Relaxed point defects in AuO (C2/m)

Each is one defect in a periodic cell, named by the atoms that it adds and removes. Nearby atoms may have rearranged, and its site needn't be the most stable one. Unless it was free, the lattice is the bulk crystal's, which may come from another functional.

One interstitial O atom (Au30O31, charge -2), loosely relaxed in r2SCAN+rVV10:
61
Lattice="-7.4804 0 5.8141 -1.9895 7.6505 -6.2675 -1.9895 -7.6505 -6.2675" pbc="T T T"
O -4.671 -0.106 -10.824
Au -4.486 -1.603 -9.467
Au -4.655 1.454 -9.541
O -7.275 -1.549 -8.279
O -5.047 3 -8.331
O -4.074 -3.135 -8.182
O -4.421 -0.023 -8.191
Au -11.168 0.02 -6.772
Au -8.251 1.549 -6.584
Au -8.285 -1.469 -6.516
Au -5.077 -3.14 -6.439
Au -5.383 -0.013 -6.392
Au -5.25 2.956 -6.359
Au -2.003 4.611 -6.308
Au -2.437 -1.329 -6.242
Au -2.354 1.598 -6.217
O -6.166 -3.148 -4.757
O -9.094 1.664 -4.752
O -9.234 -1.395 -4.723
O -2.706 -4.645 -4.553
O -3.571 -1.274 -4.58
O -6.32 0.012 -4.569
O -5.847 5.999 -4.58
O -5.875 2.965 -4.467
O -2.792 4.502 -4.457
O -3.177 1.523 -4.38
Au -5.735 -4.682 -3.498
Au -8.708 3.22 -3.513
Au -8.861 -2.89 -3.424
Au -5.905 -1.61 -3.416
Au -8.994 0.154 -3.428
Au -5.65 7.564 -3.364
Au -2.207 -3.219 -3.198
Au -2.786 -0.082 -3.214
Au -5.773 1.427 -3.218
Au -2.524 2.969 -3.154
Au -5.582 4.514 -3.239
O -5.337 -3.144 -2.294
O -8.664 4.841 -2.316
O -5.415 -6.156 -2.154
O -8.294 -4.434 -2.23
O -8.893 1.697 -2.155
O -8.742 -1.356 -2.093
O -2.231 -1.6 -1.979
O -5.598 -0.168 -2.001
O -5.281 2.965 -1.953
O -2.119 1.398 -1.926
Au -9.216 -4.596 -0.468
Au -5.881 -3.199 -0.386
Au -6.55 0.036 -0.251
Au -3.086 1.393 -0.172
Au -6.297 3.114 -0.228
Au -3.031 -1.649 -0.138
O -6.067 -3.072 1.525
O -8.492 -2.162 1.472
O -7.508 0.346 1.49
O -7.246 3.253 1.537
O -4.098 1.372 1.562
Au -7.221 -1.245 2.719
Au -6.816 1.719 2.775
O -6.282 0.138 3.942

One interstitial O atom (Au30O31, charge +2), loosely relaxed in r2SCAN+rVV10:
61
Lattice="-7.4804 0 5.8141 -1.9895 7.6505 -6.2675 -1.9895 -7.6505 -6.2675" pbc="T T T"
O -4.928 0.015 -10.722
Au -7.713 -0.034 -9.595
Au -4.611 -1.519 -9.441
Au -4.57 1.543 -9.446
O -7.266 1.495 -8.337
O -4.232 0.004 -8.169
O -4.218 3.075 -8.173
O -4.303 -3.044 -8.146
Au -8.368 -1.545 -6.592
Au -8.168 1.562 -6.545
Au -5.232 -3.062 -6.352
Au -5.114 -0.041 -6.357
Au -5.149 3.06 -6.39
Au -2.049 -4.551 -6.253
Au -2.045 -1.475 -6.276
Au -2.013 1.528 -6.251
Au -2.018 -7.642 -6.247
Au -2.046 4.601 -6.239
O -9.391 -1.513 -4.868
O -9.193 1.583 -4.821
O -6.075 -6.155 -4.597
O -6.062 -0.052 -4.567
O -6.092 3.038 -4.609
O -6.121 6.098 -4.61
O -6.133 -3.069 -4.538
O -2.921 1.544 -4.452
O -2.938 -4.573 -4.449
O -2.887 -1.506 -4.449
O -2.978 4.598 -4.448
Au -9.016 -3.04 -3.572
Au -8.991 0.018 -3.582
Au -8.882 3.039 -3.456
Au -5.73 -4.63 -3.319
Au -5.717 1.516 -3.336
Au -5.743 4.57 -3.335
Au -2.573 -3.044 -3.174
Au -5.768 -1.556 -3.244
Au -2.564 0.021 -3.171
Au -2.599 3.078 -3.171
O -8.805 -1.502 -2.337
O -8.597 -4.496 -2.225
O -8.557 1.471 -2.227
O -8.582 4.606 -2.206
O -5.334 3.046 -2.069
O -5.364 6.088 -2.054
O -5.402 -3.145 -2.006
O -5.372 0.039 -2.022
O -2.217 -1.513 -1.895
O -2.224 1.549 -1.901
O -7.283 -1.547 -0.371
Au -6.335 0.248 -0.257
Au -6.26 3.03 -0.284
Au -6.364 -3.331 -0.248
Au -3.156 -1.533 -0.111
Au -3.152 1.521 -0.115
O -7.289 -3.152 1.545
O -7.258 0.104 1.538
O -7.256 3.038 1.46
Au -6.905 -1.519 2.75
Au -6.901 1.578 2.81
O -6.567 0.011 4.053

One interstitial O atom (Au30O31, charge -1, atomic moments summing to 0.9 μB), loosely relaxed in r2SCAN+rVV10:
61
Lattice="-7.4804 0 5.8141 -1.9895 7.6505 -6.2675 -1.9895 -7.6505 -6.2675" pbc="T T T"
O -4.702 -0.107 -10.831
Au -4.496 -1.602 -9.484
Au -4.649 1.449 -9.542
O -7.296 -1.543 -8.285
O -5.015 2.991 -8.323
O -4.081 -3.117 -8.191
O -4.416 -0.036 -8.201
Au -11.19 0.007 -6.771
Au -8.254 1.536 -6.581
Au -8.279 -1.473 -6.508
Au -5.077 -3.127 -6.445
Au -5.374 -0.022 -6.4
Au -5.252 2.955 -6.357
Au -2.011 4.607 -6.311
Au -2.406 -1.302 -6.227
Au -2.326 1.596 -6.219
O -6.141 -3.134 -4.747
O -9.221 -1.408 -4.709
O -9.097 1.639 -4.746
O -3.54 -1.257 -4.583
O -6.29 0.011 -4.568
O -5.881 6.006 -4.59
O -2.711 -4.65 -4.549
O -5.896 2.975 -4.473
O -2.815 4.504 -4.469
O -3.161 1.534 -4.388
Au -5.729 -4.677 -3.494
Au -8.723 3.201 -3.511
Au -8.851 -2.899 -3.407
Au -5.88 -1.603 -3.406
Au -8.974 0.138 -3.418
Au -5.668 7.569 -3.37
Au -2.207 -3.22 -3.2
Au -2.776 -0.065 -3.211
Au -5.769 1.44 -3.222
Au -2.525 2.983 -3.161
Au -5.606 4.525 -3.247
O -5.334 -3.146 -2.281
O -8.69 4.834 -2.324
O -5.421 -6.158 -2.153
O -8.298 -4.448 -2.217
O -8.704 -1.363 -2.078
O -8.856 1.68 -2.148
O -2.237 -1.593 -1.982
O -5.574 -0.151 -2.004
O -5.301 2.983 -1.956
O -2.123 1.42 -1.926
Au -9.223 -4.611 -0.46
Au -5.894 -3.213 -0.381
Au -6.52 0.051 -0.253
Au -3.091 1.409 -0.173
Au -6.299 3.127 -0.221
Au -3.055 -1.643 -0.146
O -8.49 -2.186 1.445
O -6.118 -3.086 1.522
O -7.492 0.338 1.486
O -4.1 1.385 1.561
O -7.241 3.252 1.551
Au -7.23 -1.252 2.704
Au -6.821 1.711 2.783
O -6.307 0.117 3.947

One interstitial O atom (Au30O31, charge +1, atomic moments summing to 0.9 μB), loosely relaxed in r2SCAN+rVV10:
61
Lattice="-7.4804 0 5.8141 -1.9895 7.6505 -6.2675 -1.9895 -7.6505 -6.2675" pbc="T T T"
O -4.933 0.012 -10.723
Au -4.606 -1.522 -9.438
Au -4.572 1.537 -9.443
O -7.356 -1.541 -8.331
O -7.297 1.489 -8.342
O -4.284 -3.051 -8.15
O -4.264 0.005 -8.154
O -4.204 3.065 -8.17
Au -8.356 -1.535 -6.589
Au -8.216 1.515 -6.551
Au -5.147 3.061 -6.391
Au -5.201 -3.05 -6.345
Au -2.07 -1.508 -6.26
Au -5.178 -0.021 -6.347
Au -2.008 -7.643 -6.247
Au -2.021 -4.542 -6.248
Au -2.015 1.506 -6.25
Au -2.033 4.596 -6.246
O -9.381 -1.526 -4.864
O -9.221 1.557 -4.814
O -6.087 -6.14 -4.615
O -6.098 3.057 -4.612
O -2.935 -4.579 -4.451
O -6.116 -3.048 -4.533
O -6.099 -0.034 -4.539
O -2.931 1.533 -4.454
O -2.965 4.595 -4.452
O -2.947 -1.52 -4.434
Au -9 -3.046 -3.564
Au -8.993 -0.002 -3.568
Au -8.89 3.025 -3.463
Au -5.728 -4.622 -3.324
Au -5.729 1.541 -3.324
Au -5.747 4.591 -3.345
Au -5.737 7.629 -3.346
Au -2.581 -3.052 -3.17
Au -5.778 -1.541 -3.217
Au -2.575 0.009 -3.17
Au -2.593 3.07 -3.176
O -8.791 -1.52 -2.319
O -8.573 -4.506 -2.226
O -8.564 1.46 -2.228
O -8.581 4.606 -2.222
O -5.332 3.084 -2.069
O -5.375 -3.152 -2.007
O -5.364 0.071 -2.011
O -2.221 -1.522 -1.893
O -2.208 1.545 -1.906
O -7.124 -1.538 -0.403
Au -6.261 3.07 -0.284
Au -6.333 -3.372 -0.245
Au -6.315 0.297 -0.244
Au -3.177 -1.533 -0.119
Au -3.139 1.528 -0.121
O -7.286 -3.163 1.534
O -7.272 0.106 1.532
O -7.254 3.042 1.461
O -4.158 -1.54 1.645
Au -6.915 -1.526 2.731
Au -6.902 1.575 2.805
O -6.574 -0.004 4.041

One interstitial O atom (Au60O61), relaxed in r2SCAN+rVV10:
121
Lattice="-2.3342 0 12.2327 8.3029 -7.6505 6.5698 8.3029 7.6505 6.5698" pbc="T T T"
O 2.213 -1.523 1.931
O 2.188 1.538 1.948
Au 2.57 0.005 3.209
O -0.237 -0.011 4.364
O 2.946 -1.528 4.472
O 2.947 1.533 4.483
Au -1.143 -0.022 6.167
Au 2.004 -1.531 6.255
Au 2.01 1.533 6.269
Au 5.211 -3.078 6.382
Au 5.175 -0.026 6.379
Au 5.201 3.072 6.375
Au 8.299 -4.584 6.6
Au 8.294 -1.546 6.597
Au 8.258 1.504 6.619
Au 8.318 4.582 6.633
O 4.208 -3.07 8.128
O 1.095 -1.533 8.052
O 4.178 -0.028 8.13
O 1.07 1.532 8.053
O 4.295 3.068 8.189
O 7.356 -4.596 8.389
O 7.354 -1.543 8.388
O 7.305 1.52 8.398
O 7.336 4.58 8.389
O 10.506 -3.055 8.515
O 10.495 -0.001 8.517
O 10.513 3.061 8.501
Au 1.42 0.003 9.329
Au 4.539 -4.575 9.424
Au 4.54 -1.548 9.421
Au 4.552 1.489 9.415
Au 4.591 4.581 9.54
Au 7.705 -6.13 9.664
Au 7.728 -3.069 9.66
Au 7.707 -0.007 9.662
Au 7.709 3.054 9.658
Au 7.704 6.11 9.66
Au 10.883 -4.584 9.784
Au 10.885 -1.527 9.786
Au 10.874 1.533 9.778
Au 10.881 4.595 9.769
O -1.377 0.045 10.539
O 1.784 -1.526 10.608
O 1.738 1.54 10.611
O 4.929 -3.068 10.714
O 4.853 -0.033 10.712
O 4.946 2.915 10.733
O 8.102 -4.602 10.929
O 8.103 -1.534 10.927
O 8.077 1.526 10.93
O 8.106 4.582 10.92
O 11.246 3.067 11.041
O 11.276 -3.056 11.05
O 11.252 0.007 11.054
Au 0.84 -1.523 12.391
Au 0.783 1.54 12.388
Au 4.005 -3.074 12.509
Au 3.919 -0.026 12.496
Au 3.961 2.741 12.488
Au 7.152 -4.605 12.705
Au 7.151 -1.526 12.704
Au 7.174 1.543 12.734
O 4.621 4.602 12.705
Au 7.219 4.578 12.744
Au 10.346 -3.058 12.84
Au 10.315 -0.003 12.84
Au 10.3 3.066 12.824
Au 13.491 -1.571 12.947
Au 13.48 1.57 12.953
Au 16.562 0.022 13.192
O 2.997 2.933 14.249
O 3.052 -3.076 14.289
O 3.036 -0.039 14.309
O 6.214 -4.609 14.486
O 6.215 -1.518 14.485
O 6.264 1.555 14.535
O 9.395 -3.059 14.617
O 9.373 -0.005 14.623
O 9.393 3.062 14.623
O 6.417 4.586 14.599
O 12.471 1.576 14.695
O 12.605 -1.561 14.771
O 15.607 -0.007 14.969
Au 3.418 4.577 15.447
Au 3.444 -4.583 15.576
Au 3.441 -1.55 15.576
Au 3.411 1.5 15.57
Au 6.58 -6.118 15.788
Au 6.57 -3.063 15.752
Au 6.58 -0.003 15.784
Au 9.72 -4.586 15.898
Au 9.722 -1.534 15.9
Au 9.72 1.526 15.899
Au 6.654 3.05 15.851
Au 9.741 4.59 15.898
Au 6.653 6.122 15.857
Au 12.858 0.048 15.974
O 3.849 -3.073 16.849
O 3.818 -0.017 16.85
O 3.762 3.072 16.783
O 6.911 -4.574 17.046
O 6.905 -1.547 17.043
O 6.929 1.485 17.107
O 7.006 4.583 17.135
O 10.062 -3.059 17.184
O 10.044 -0.008 17.181
O 10.083 3.056 17.177
O 13.218 -1.389 17.287
O 13.168 1.57 17.287
Au 9.092 -3.055 18.952
Au 9.096 -0.009 18.961
Au 9.141 3.057 18.961
Au 12.266 -1.166 19.069
Au 12.222 1.591 19.068
O 11.317 -1.42 20.845
O 11.33 1.565 20.879
O 14.566 -0.031 21.114
Au 11.707 0.029 22.157
O 12.039 -1.569 23.35
O 12.132 1.558 23.43
